Relaxed structures from a DFT study of Cl on O's site in amorphous InGaZnO4 (cooled at 270 K/ps)

They can include metastable forms and reference structures, such as a clean host or a free molecule. Learned potentials proposed many of the starting structures, and made any amorphous part.

A periodic cell (1 Cl, 24 Ga, 24 In, 95 O and 24 Zn atoms, charge +1), relaxed in r2SCAN:
168
Lattice="13.0541 0 0 0 13.0541 0 0 0 13.0541" pbc="T T T"
O 11.287 4.169 0.21
O 9.783 1.982 0.29
In 4.74 7.04 0.49
O 4.254 11.907 0.541
O 10.07 11.75 0.558
O 9.872 8.158 0.748
Zn 3.678 3.826 0.824
O 7.365 10.217 0.79
Zn 6.728 4.781 0.89
O 0.209 2.384 1.046
O 0.194 12.125 1.083
In 2.274 12.338 1.133
O 2.087 10.134 1.244
O 3.612 1.972 1.329
Ga 11.358 2.583 1.283
O 4.721 9.249 1.287
Zn 9.459 0.345 1.35
O 8.851 4.941 1.395
Ga 0.254 9.875 1.481
In 9.347 10.04 1.474
Zn 12.382 6.875 1.598
Zn 6.818 1.739 1.657
O 6.237 6.423 1.783
O 0.534 5.226 1.898
In 5.747 11.06 1.894
Zn 9.49 6.658 2.023
O 3.163 7.236 2.305
O 6.466 3.513 2.413
Ga 3.197 9.087 2.395
O 5.875 0.137 2.52
O 11.127 0.741 2.456
In 1.772 2.388 2.506
O 0.218 8.322 2.468
O 11.89 10.524 2.587
Ga 12.139 12.327 2.564
O 8.382 1.213 2.722
O 3.03 4.282 2.683
Ga 2.051 5.884 2.82
O 2.506 0.27 2.99
Zn 4.332 1.156 2.98
O 11.091 3.268 2.989
Zn 8.314 4.11 3.097
O 11.165 6.58 3.155
O 9.589 9.431 3.413
Zn 4.88 3.904 3.533
Ga 6.639 6.586 3.534
In 12.42 4.692 3.709
O 8.428 6.192 3.719
O 3.372 10.31 3.718
O 6.754 10.91 3.741
In 11.686 8.764 3.878
In 10.026 1.705 4.104
In 7.172 13.009 4.205
O 0.903 2.908 4.413
O 1.031 5.951 4.379
O 5.962 8.055 4.379
Zn 3.252 12.174 4.417
O 5.542 5.412 4.502
Cl 0.147 12.534 4.539
O 4.158 2.345 4.569
O 9.176 12.49 4.554
O 8.97 3.474 4.791
Ga 9.322 10.661 4.772
Ga 6.464 9.672 5.097
In 9.91 6.215 5.218
O 0.399 8.99 5.313
Zn 2.339 9.807 5.345
O 4.974 12.755 5.326
O 6.968 1.695 5.539
In 4.498 6.929 5.493
Zn 12.981 1.63 5.625
O 11.495 4.908 5.564
Ga 1.119 7.288 5.636
O 2.807 7.973 5.577
O 10.903 8.031 5.717
O 10.915 10.719 5.728
O 11.113 1.526 5.931
In 2.546 3.078 5.899
O 8.116 9.859 5.928
Ga 5.26 1.341 6.139
O 3.36 5.061 6.244
O 2.585 11.534 6.157
Ga 7.949 3.125 6.269
O 5.152 9.807 6.348
Zn 10.662 12.453 6.483
Zn 12.09 9.517 6.635
Zn 5.068 4.408 6.739
O 1.43 1.363 6.903
O 8.847 6.797 6.892
Zn 9.338 8.666 6.894
Zn 4.496 11.571 6.944
O 6.868 4.376 7.017
Zn 1.151 12.397 7.122
O 4.31 2.551 7.204
O 9.212 0.351 7.333
In 12.563 4.768 7.267
O 0.805 6.544 7.298
O 5.263 6.814 7.425
O 12.299 12.52 7.606
O 1.383 3.841 7.672
Ga 10.418 1.782 7.783
O 9.074 3.106 7.818
O 5.849 0.43 7.871
Zn 2.493 5.559 7.958
In 7.208 6.339 7.963
In 5.015 8.826 8.214
Zn 7.689 12.901 8.237
O 11.915 2.985 8.318
O 12.637 9.22 8.448
Ga 1.265 2.217 8.621
O 9.689 9.676 8.602
O 4.509 10.851 8.777
Zn 12.958 7.282 8.944
O 3.128 8.329 8.914
O 6.987 8.41 8.878
O 1.605 11.731 8.864
In 4.759 1.648 9.145
O 11.926 5.667 9.069
In 1.787 9.792 9.429
Ga 12.189 12.907 9.389
O 10.676 0.928 9.484
Ga 8.527 3.654 9.514
Ga 8.085 9.727 9.52
O 7.337 11.446 9.52
O 7.576 5.201 9.649
Ga 11.248 9.782 9.556
O 2.808 2.223 9.739
O 2.992 5.545 9.778
O 0.598 0.95 9.88
Ga 11.711 4.05 9.902
Ga 5.558 11.502 10.115
O 8.034 2.045 10.409
O 11.774 11.353 10.38
O 5.336 3.082 10.518
O 0.942 8.042 10.455
In 2.467 12.717 10.45
O 4.615 0.008 10.634
Zn 2.899 7.265 10.567
O 10.061 3.722 10.682
O 11.18 8.451 10.881
O 13.038 3.591 11.045
In 3.53 4.035 11.008
In 10.084 1.622 11.322
O 8.505 9.23 11.311
O 2.312 10.765 11.257
Zn 7.36 6.069 11.361
O 5.568 10.244 11.489
Ga 6.758 2.661 11.621
O 9.306 6.207 11.809
Ga 12.806 8.24 11.818
O 11.919 0.696 12.005
In 0.687 1.827 12.011
Ga 9.745 7.941 11.957
O 6.411 7.488 12.222
O 7.616 4.169 12.29
O 3.348 7.904 12.275
Ga 6.907 9.251 12.315
O 2.285 0.502 12.382
O 2.133 3.724 12.546
In 3.69 9.96 12.526
In 11.857 11.734 12.474
Ga 9.543 4.59 12.73
Zn 4.467 0.677 12.776
O 4.721 4.976 12.804
O 12.697 6.715 12.775
O 12.596 9.758 12.836
O 6.206 1.513 12.907
In 0.253 4.706 12.854

A periodic cell (1 Cl, 24 Ga, 24 In, 95 O and 24 Zn atoms, charge +1), relaxed in HSE06:
168
Lattice="13.0541 0 0 0 13.0541 0 0 0 13.0541" pbc="T T T"
O 11.272 4.206 0.23
O 9.858 1.953 0.287
In 4.74 7.034 0.477
O 10.099 11.724 0.572
O 4.246 11.913 0.554
O 9.845 8.165 0.747
Zn 3.634 3.823 0.809
O 7.344 10.234 0.788
Zn 6.736 4.789 0.908
O 0.205 2.381 1.035
O 0.193 12.162 1.059
In 2.267 12.338 1.124
O 2.09 10.141 1.233
O 3.585 1.97 1.337
Ga 11.369 2.618 1.291
O 4.722 9.264 1.287
Zn 9.502 0.336 1.355
O 8.847 4.938 1.401
Ga 0.275 9.847 1.475
In 9.31 10.039 1.453
Zn 12.372 6.853 1.568
Zn 6.805 1.745 1.676
O 6.238 6.444 1.774
O 0.512 5.217 1.879
In 5.732 11.074 1.895
Zn 9.471 6.655 2.033
O 3.139 7.236 2.257
O 6.459 3.524 2.42
O 0.216 8.288 2.438
Ga 3.195 9.081 2.376
O 5.853 0.149 2.542
O 11.142 0.717 2.487
In 1.761 2.386 2.508
O 12.001 10.524 2.63
Ga 12.181 12.325 2.567
O 8.389 1.201 2.696
O 3.002 4.288 2.652
Ga 2.033 5.886 2.787
O 2.483 0.257 2.979
Zn 4.3 1.156 3.003
O 11.113 3.252 3.006
Zn 8.314 4.092 3.11
O 11.153 6.588 3.138
O 9.634 9.505 3.386
Zn 4.851 3.918 3.526
Ga 6.625 6.581 3.529
In 12.401 4.704 3.706
O 8.414 6.173 3.737
O 3.325 10.291 3.708
O 6.701 10.939 3.746
In 11.695 8.745 3.841
In 10.043 1.659 4.111
In 7.19 13.021 4.173
O 1.021 5.926 4.347
O 0.915 2.896 4.409
O 5.989 8.053 4.386
Zn 3.183 12.153 4.433
O 4.126 2.372 4.548
O 5.495 5.441 4.479
O 9.168 12.505 4.537
Cl 0.151 12.542 4.561
O 8.962 3.391 4.779
Ga 9.363 10.69 4.782
Ga 6.468 9.679 5.088
In 9.9 6.255 5.221
O 0.373 8.912 5.292
Zn 2.266 9.752 5.29
O 4.874 12.741 5.399
O 6.942 1.655 5.526
In 4.526 6.955 5.526
O 2.801 7.928 5.537
Zn 13.001 1.625 5.635
O 11.493 4.97 5.56
Ga 1.129 7.231 5.625
O 10.849 8.076 5.668
O 10.923 10.747 5.768
O 11.13 1.53 5.939
In 2.558 3.064 5.879
O 8.124 9.879 5.892
O 2.509 11.452 6.15
Ga 5.281 1.274 6.219
Ga 7.931 3.089 6.253
O 3.358 5.035 6.263
O 5.156 9.741 6.343
Zn 12.079 9.477 6.61
Zn 10.719 12.457 6.556
Zn 5.067 4.364 6.712
O 1.476 1.348 6.895
O 6.873 4.395 6.935
O 8.855 6.808 6.905
Zn 9.301 8.689 6.905
Zn 4.402 11.469 6.908
O 4.314 2.525 7.205
Zn 1.151 12.387 7.16
O 9.238 0.345 7.34
In 12.533 4.765 7.273
O 0.801 6.515 7.289
O 5.286 6.821 7.439
O 1.343 3.808 7.657
O 12.327 12.553 7.683
Ga 10.402 1.8 7.777
O 9.008 3.07 7.825
O 5.932 0.512 7.937
In 7.217 6.314 7.943
Zn 2.472 5.503 7.963
In 5.055 8.822 8.236
O 11.818 3.043 8.305
Zn 7.738 12.914 8.292
O 12.626 9.219 8.433
Ga 1.358 2.192 8.604
O 9.691 9.685 8.615
O 4.58 10.851 8.755
Zn 12.968 7.294 8.928
O 3.168 8.368 8.939
O 7.016 8.413 8.881
O 1.71 11.727 8.87
O 11.943 5.679 9.077
In 4.788 1.67 9.176
O 10.664 0.963 9.492
Ga 8.518 3.643 9.524
Ga 8.096 9.735 9.538
In 1.815 9.802 9.451
Ga 11.259 9.795 9.549
Ga 12.182 12.962 9.462
O 7.562 5.188 9.629
O 7.364 11.456 9.559
O 2.855 2.263 9.737
O 2.985 5.544 9.781
O 0.647 0.971 9.866
Ga 11.691 4.067 9.9
Ga 5.577 11.518 10.113
O 8.044 2.052 10.449
O 0.945 8.068 10.443
O 11.784 11.354 10.385
O 5.346 3.099 10.543
In 2.489 12.707 10.478
O 4.617 0.01 10.628
Zn 2.907 7.273 10.556
O 10.045 3.743 10.691
O 11.176 8.475 10.889
In 3.544 4.057 11.011
O 12.978 3.57 11.071
In 10.102 1.649 11.324
Zn 7.358 6.076 11.341
O 8.496 9.238 11.327
O 2.329 10.765 11.274
O 5.567 10.261 11.49
Ga 6.764 2.674 11.644
O 9.297 6.228 11.803
Ga 12.806 8.245 11.805
O 11.951 0.652 11.902
In 0.686 1.826 12.005
Ga 9.742 7.957 11.955
O 6.406 7.496 12.217
O 7.616 4.187 12.298
O 3.373 7.914 12.265
Ga 6.892 9.258 12.315
O 2.28 0.508 12.38
O 2.114 3.73 12.508
In 3.705 9.959 12.527
In 11.865 11.722 12.476
Ga 9.537 4.624 12.729
O 12.709 6.711 12.743
Zn 4.468 0.684 12.804
In 0.24 4.705 12.838
O 4.694 4.98 12.803
O 12.611 9.755 12.837
O 6.205 1.526 12.919

A periodic cell (24 Ga, 24 In, 96 O and 24 Zn atoms), relaxed in r2SCAN:
168
Lattice="13.0541 0 0 0 13.0541 0 0 0 13.0541" pbc="T T T"
O 11.262 4.16 0.191
O 9.809 1.955 0.355
In 4.688 7.089 0.486
O 9.966 11.769 0.547
O 4.223 11.94 0.487
Zn 3.702 3.833 0.76
O 9.819 8.21 0.761
O 7.278 10.248 0.759
Zn 6.704 4.814 0.88
O 0.239 2.459 1.046
In 2.197 12.335 0.98
O 1.995 10.147 1.085
O 0.124 12.137 1.165
O 3.721 1.996 1.313
Ga 11.389 2.582 1.305
O 4.634 9.29 1.256
O 8.823 5.03 1.408
Zn 9.502 0.339 1.462
Ga 0.162 9.976 1.51
In 9.241 10.081 1.488
Zn 12.331 6.922 1.603
Zn 6.8 1.743 1.694
O 6.152 6.423 1.797
O 0.47 5.287 1.897
In 5.659 11.078 1.883
Zn 9.468 6.743 2.072
O 3.089 7.294 2.202
Ga 3.038 9.134 2.291
O 6.478 3.539 2.401
O 0.194 8.374 2.425
O 5.868 0.131 2.544
O 11.158 0.747 2.549
In 1.879 2.441 2.544
O 3.014 4.404 2.542
O 2.391 0.285 2.813
O 8.38 1.246 2.793
Ga 2.005 5.953 2.774
O 11.94 10.616 2.764
Ga 12.306 12.419 2.88
O 11.057 3.335 2.965
Zn 4.249 0.948 3.065
Zn 8.295 4.17 3.097
O 11.143 6.625 3.18
Zn 4.804 3.883 3.424
O 9.563 9.447 3.403
Ga 6.591 6.558 3.538
O 3.13 10.43 3.561
In 12.452 4.678 3.73
O 8.388 6.263 3.726
O 6.702 10.855 3.687
In 11.673 8.779 3.899
In 10.027 1.808 4.113
O 3.771 2.417 4.247
Zn 2.038 12.04 4.227
In 7.168 12.982 4.24
O 0.832 2.945 4.363
O 1.055 5.978 4.373
O 5.888 7.991 4.413
O 0.198 12.749 4.41
O 5.558 5.305 4.511
O 9.134 12.447 4.595
O 9.059 3.691 4.81
Ga 9.303 10.627 4.808
Ga 6.425 9.636 5.038
In 9.878 6.202 5.232
O 0.273 8.942 5.307
Zn 13.023 1.392 5.357
Zn 3.072 9.795 5.397
O 7.143 1.865 5.545
In 4.48 6.792 5.545
O 2.839 7.936 5.469
O 5.396 12.817 5.529
O 11.526 4.965 5.575
Ga 1.116 7.361 5.602
O 10.769 8.065 5.731
O 10.892 10.745 5.754
O 11.155 1.54 5.892
In 2.532 2.962 5.873
O 8.039 9.819 5.921
O 2.569 11.588 6.038
O 3.432 4.965 6.242
O 4.979 9.808 6.191
Ga 8.08 3.282 6.301
Zn 10.674 12.501 6.437
Ga 5.743 1.237 6.524
Zn 5.146 4.203 6.537
Zn 12.043 9.505 6.639
Zn 4.456 11.675 6.785
O 1.374 1.344 6.857
O 8.789 6.756 6.923
Zn 9.252 8.636 6.932
O 4.395 2.404 7.091
O 6.877 4.396 7.088
Zn 1.104 12.384 7.067
In 12.644 4.789 7.223
O 0.882 6.58 7.289
O 9.289 0.434 7.367
O 5.226 6.942 7.467
O 1.43 3.837 7.6
O 12.283 12.506 7.645
Ga 10.517 1.828 7.765
O 9.215 3.218 7.832
Zn 2.543 5.511 7.91
In 7.135 6.369 8.002
In 5.022 8.955 8.19
O 6.231 0.762 8.252
O 12.067 2.959 8.339
O 12.629 9.258 8.469
Zn 8.01 0.049 8.644
Ga 1.14 2.224 8.557
O 9.682 9.713 8.604
O 4.771 11.035 8.591
O 1.799 11.759 8.744
O 6.993 8.524 8.84
Zn 12.993 7.296 8.925
O 3.142 8.542 8.943
O 11.957 5.677 9.01
In 4.693 1.749 9.204
In 1.642 9.859 9.438
Ga 12.145 12.93 9.423
O 10.664 0.989 9.523
Ga 8.564 3.709 9.517
Ga 8.096 9.803 9.547
Ga 11.229 9.814 9.577
O 2.74 2.328 9.679
O 7.567 5.23 9.677
O 3.008 5.627 9.73
O 7.466 11.56 9.703
O 0.594 0.934 9.87
Ga 11.743 4.088 9.884
Ga 5.624 11.632 10.084
O 8.073 2.082 10.408
O 11.768 11.376 10.422
In 2.448 12.772 10.409
Zn 2.909 7.356 10.492
O 0.911 8.079 10.472
O 4.584 0.06 10.615
O 5.309 3.134 10.598
O 10.096 3.769 10.657
O 11.152 8.468 10.879
O 13.044 3.642 11.049
In 3.507 4.136 10.997
O 8.48 9.25 11.32
O 2.221 10.843 11.25
In 10.115 1.703 11.381
Zn 7.34 6.091 11.393
O 5.533 10.274 11.383
Ga 6.776 2.673 11.629
O 9.291 6.246 11.813
Ga 12.769 8.284 11.846
O 11.937 0.735 12.014
In 0.691 1.889 12.009
Ga 9.724 7.982 11.976
O 6.382 7.523 12.225
O 3.346 7.954 12.213
O 2.275 0.571 12.334
O 7.636 4.182 12.305
Ga 6.855 9.294 12.276
In 3.665 10.007 12.448
O 2.129 3.777 12.526
In 11.794 11.796 12.558
Ga 9.54 4.664 12.774
O 4.716 5.042 12.762
O 12.636 6.739 12.768
Zn 4.471 0.762 12.854
O 6.278 1.491 12.906
In 0.23 4.731 12.886
O 12.473 9.791 12.871

A periodic cell (1 Cl, 24 Ga, 24 In, 95 O and 24 Zn atoms, charge -1), relaxed in r2SCAN:
168
Lattice="13.0541 0 0 0 13.0541 0 0 0 13.0541" pbc="T T T"
O 9.727 2.078 0.24
O 11.184 4.385 0.178
O 4.305 11.867 0.486
In 4.714 7.063 0.582
O 10.023 11.783 0.554
O 9.886 8.175 0.734
O 13.05 2.556 0.806
O 7.377 10.187 0.816
Zn 3.546 3.657 0.919
Zn 6.658 4.806 0.91
O 4.246 1.889 1.041
In 2.303 12.409 1.048
O 0.166 12.082 1.091
Ga 11.229 2.773 1.188
O 2.102 10.178 1.236
Zn 9.43 0.424 1.308
O 4.72 9.248 1.309
O 8.786 5.026 1.376
Ga 0.248 9.97 1.471
In 9.376 10.058 1.495
Zn 12.487 6.907 1.623
Zn 6.746 1.754 1.665
O 6.249 6.472 1.839
O 0.566 5.226 1.927
In 5.76 11.058 1.91
Zn 9.53 6.687 2.042
O 3.155 7.259 2.312
O 11.1 0.771 2.446
O 6.508 3.534 2.438
Ga 3.165 9.109 2.392
O 5.888 0.104 2.543
O 0.237 8.419 2.474
In 1.457 2.315 2.587
O 11.794 10.542 2.565
Ga 12.084 12.346 2.554
O 8.379 1.256 2.74
O 3.143 4.321 2.73
Ga 2.105 5.854 2.836
O 2.685 0.108 2.945
Zn 4.282 1.224 2.869
O 11.047 3.352 2.943
Zn 8.33 4.147 3.074
O 11.21 6.618 3.144
O 9.557 9.361 3.414
Zn 4.919 3.902 3.548
Ga 6.663 6.598 3.582
In 12.438 4.725 3.739
O 8.456 6.227 3.743
O 3.419 10.209 3.79
O 6.774 10.876 3.756
In 11.69 8.778 3.885
In 10.021 1.767 4.051
In 7.181 13.008 4.204
O 1.067 6.013 4.377
Zn 3.376 12.103 4.403
O 5.572 5.406 4.55
O 5.968 8.042 4.455
O 9.169 12.437 4.523
Cl 0.188 12.585 4.482
O 4.193 2.317 4.592
O 0.748 3.069 4.637
O 8.984 3.546 4.787
Ga 9.297 10.616 4.751
Ga 6.458 9.678 5.128
In 9.908 6.204 5.252
O 0.415 8.983 5.344
O 5.05 12.729 5.35
Zn 2.351 9.806 5.396
O 6.975 1.718 5.531
In 4.477 6.906 5.506
O 11.51 4.949 5.585
Zn 12.916 1.657 5.698
Ga 1.147 7.289 5.684
O 2.828 7.99 5.75
O 10.903 8.028 5.728
O 10.93 10.702 5.657
O 11.045 1.5 5.895
In 2.54 3.06 5.893
O 8.123 9.837 5.952
Ga 5.251 1.359 6.095
Ga 7.929 3.16 6.229
O 2.625 11.543 6.173
O 3.345 5.042 6.267
O 5.184 9.859 6.401
Zn 10.64 12.459 6.38
Zn 12.083 9.537 6.631
Zn 5.063 4.383 6.727
O 1.422 1.317 6.855
O 8.855 6.785 6.936
Zn 9.352 8.65 6.901
O 6.862 4.409 7.003
Zn 4.539 11.628 6.997
Zn 1.147 12.359 7.11
O 4.344 2.553 7.23
O 9.176 0.316 7.271
In 12.62 4.707 7.256
O 0.848 6.488 7.327
O 5.232 6.834 7.446
O 12.267 12.484 7.552
Ga 10.348 1.768 7.748
O 9.023 3.102 7.778
O 1.427 3.771 7.79
O 5.853 0.395 7.864
Zn 2.525 5.501 8.015
In 7.175 6.363 7.952
In 4.994 8.845 8.226
Zn 7.685 12.86 8.207
O 11.812 2.993 8.259
O 12.629 9.195 8.433
Ga 1.316 2.083 8.591
O 9.684 9.638 8.611
O 4.494 10.879 8.824
Zn 12.965 7.263 8.935
O 3.121 8.353 8.94
O 6.963 8.403 8.903
O 1.539 11.767 8.902
O 11.926 5.657 9.029
In 4.847 1.625 9.175
Ga 12.113 12.885 9.337
O 10.584 0.895 9.43
In 1.794 9.833 9.441
Ga 8.491 3.685 9.459
Ga 8.083 9.707 9.529
O 7.354 11.424 9.512
O 2.837 1.742 9.618
O 7.483 5.193 9.632
Ga 11.251 9.748 9.551
O 0.427 1.004 9.834
O 3.114 5.547 9.817
Ga 11.678 4.042 9.86
Ga 5.593 11.48 10.152
O 7.989 2.066 10.309
O 0.943 8.058 10.442
O 11.733 11.333 10.352
In 2.529 12.768 10.448
O 10.014 3.73 10.623
Zn 2.889 7.292 10.575
O 5.293 2.995 10.673
O 4.751 13.047 10.736
O 11.192 8.428 10.885
O 12.995 3.618 11.027
In 3.71 4.23 11.23
O 2.383 10.789 11.236
In 9.983 1.62 11.265
Zn 7.293 6.091 11.33
O 8.501 9.236 11.319
O 5.595 10.186 11.48
Ga 6.831 2.608 11.66
O 9.234 6.254 11.726
Ga 12.823 8.235 11.828
O 11.753 0.642 11.948
In 0.503 1.777 11.924
Ga 9.743 7.956 11.955
O 2.054 0.473 12.343
O 7.568 4.196 12.277
O 6.379 7.474 12.258
O 3.348 7.893 12.296
Ga 6.917 9.225 12.35
O 2.168 3.773 12.542
In 3.713 9.955 12.531
In 11.805 11.716 12.459
Ga 9.449 4.675 12.699
Zn 4.868 0.555 12.754
O 6.717 1.254 12.849
O 12.809 6.729 12.802
O 12.597 9.767 12.821
In 0.24 4.665 12.873
O 4.729 4.978 12.982

A periodic cell (1 Cl, 24 Ga, 24 In, 95 O and 24 Zn atoms, charge -1), relaxed in HSE06:
168
Lattice="13.0541 0 0 0 13.0541 0 0 0 13.0541" pbc="T T T"
O 9.772 2.057 0.23
O 11.172 4.393 0.182
O 4.305 11.867 0.474
In 4.722 7.065 0.583
O 10.044 11.731 0.553
O 13.04 2.535 0.716
O 9.838 8.177 0.727
O 7.334 10.216 0.796
Zn 3.526 3.685 0.92
Zn 6.651 4.814 0.935
In 2.305 12.392 1.027
O 4.04 1.861 1.063
O 0.169 12.094 1.055
Ga 11.247 2.79 1.178
O 2.112 10.178 1.214
Zn 9.487 0.398 1.293
O 4.723 9.261 1.302
O 8.785 5.021 1.415
Ga 0.276 9.94 1.453
In 9.301 10.048 1.455
Zn 12.494 6.861 1.579
Zn 6.776 1.758 1.7
O 6.268 6.506 1.837
O 0.545 5.184 1.902
In 5.726 11.09 1.897
Zn 9.512 6.696 2.066
O 3.137 7.261 2.241
O 11.114 0.717 2.448
O 0.256 8.371 2.414
Ga 3.165 9.099 2.367
O 6.476 3.537 2.451
O 5.855 0.149 2.558
In 1.308 2.311 2.603
O 11.956 10.542 2.641
Ga 12.163 12.341 2.571
O 8.4 1.226 2.704
O 3.175 4.383 2.699
Ga 2.086 5.859 2.775
O 2.687 0.032 2.915
Zn 4.212 1.234 2.897
O 11.148 3.296 2.956
Zn 8.292 4.146 3.108
O 11.208 6.646 3.099
O 9.607 9.442 3.364
Zn 4.879 3.917 3.577
Ga 6.648 6.612 3.585
O 6.7 10.906 3.734
In 12.412 4.759 3.782
O 8.44 6.228 3.774
In 11.723 8.745 3.827
O 3.389 10.18 3.774
In 10.039 1.714 4.028
In 7.161 13.017 4.19
O 1.051 6.047 4.3
Zn 3.342 12.07 4.404
O 5.56 5.429 4.541
O 5.978 8.046 4.475
O 9.13 12.456 4.506
Cl 0.217 12.712 4.501
O 4.137 2.337 4.63
Ga 9.344 10.651 4.734
O 8.976 3.448 4.751
Ga 6.451 9.698 5.107
O 0.543 3.413 5.269
In 9.866 6.299 5.289
O 0.405 8.926 5.319
Zn 2.311 9.77 5.359
O 4.995 12.735 5.377
O 6.938 1.707 5.523
In 4.507 6.902 5.55
O 11.443 5.087 5.58
Ga 1.178 7.25 5.657
O 2.845 7.962 5.695
O 10.833 8.122 5.659
O 10.937 10.753 5.677
O 11.005 1.464 5.887
Zn 12.881 1.689 5.888
O 8.123 9.883 5.89
In 2.535 3.073 5.977
Ga 5.235 1.345 6.128
Ga 7.929 3.135 6.208
O 2.592 11.488 6.168
O 3.382 5.032 6.311
O 5.207 9.848 6.411
Zn 10.66 12.475 6.417
Zn 12.073 9.513 6.585
Zn 5.092 4.351 6.754
O 1.48 1.299 6.903
O 6.902 4.449 6.934
Zn 9.309 8.73 6.906
O 8.836 6.866 6.967
Zn 4.494 11.59 6.979
In 12.729 4.59 7.096
Zn 1.162 12.351 7.136
O 9.173 0.29 7.297
O 4.366 2.55 7.269
O 0.894 6.434 7.277
O 5.26 6.86 7.47
O 12.288 12.529 7.577
Ga 10.328 1.753 7.739
O 8.994 3.071 7.769
O 5.876 0.426 7.891
O 1.502 3.751 7.957
In 7.183 6.368 7.963
Zn 2.541 5.483 8.056
O 11.84 2.935 8.16
In 5.019 8.865 8.242
Zn 7.683 12.851 8.231
O 12.597 9.154 8.398
Ga 1.374 2.046 8.637
O 9.674 9.663 8.628
O 4.536 10.894 8.821
O 11.991 5.577 8.892
Zn 12.964 7.212 8.856
O 3.144 8.389 8.939
O 6.969 8.42 8.928
O 1.569 11.732 8.913
In 4.864 1.611 9.209
O 10.577 0.908 9.432
In 1.783 9.813 9.449
Ga 12.092 12.89 9.36
Ga 8.522 3.687 9.451
Ga 11.257 9.73 9.535
O 2.872 1.639 9.639
O 7.492 5.183 9.619
Ga 8.085 9.719 9.557
O 7.369 11.434 9.556
Ga 11.735 3.999 9.748
O 0.434 0.978 9.836
O 3.218 5.585 9.826
Ga 5.605 11.487 10.168
O 8.006 2.096 10.348
O 11.746 11.307 10.341
O 0.928 8.04 10.4
O 10.072 3.72 10.535
In 2.557 12.72 10.46
Zn 2.906 7.318 10.563
O 5.292 3.013 10.675
O 4.767 13.038 10.764
O 11.183 8.425 10.884
O 12.968 3.563 11.01
In 3.754 4.286 11.249
O 2.4 10.756 11.234
In 10.008 1.661 11.252
Zn 7.305 6.086 11.323
O 8.494 9.236 11.338
O 5.587 10.173 11.471
Ga 6.832 2.645 11.665
O 9.241 6.254 11.73
Ga 12.823 8.21 11.798
O 11.727 0.58 11.894
In 0.457 1.711 11.886
Ga 9.737 7.957 11.952
O 2.021 0.436 12.326
O 7.59 4.215 12.294
O 6.384 7.468 12.259
O 3.376 7.894 12.29
Ga 6.897 9.218 12.346
O 2.192 3.879 12.519
In 3.725 9.944 12.529
In 11.806 11.676 12.454
Ga 9.442 4.711 12.744
Zn 4.819 0.597 12.789
In 0.234 4.636 12.826
O 12.811 6.695 12.752
O 12.614 9.742 12.807
O 6.634 1.338 12.881
O 4.768 4.983 12.993
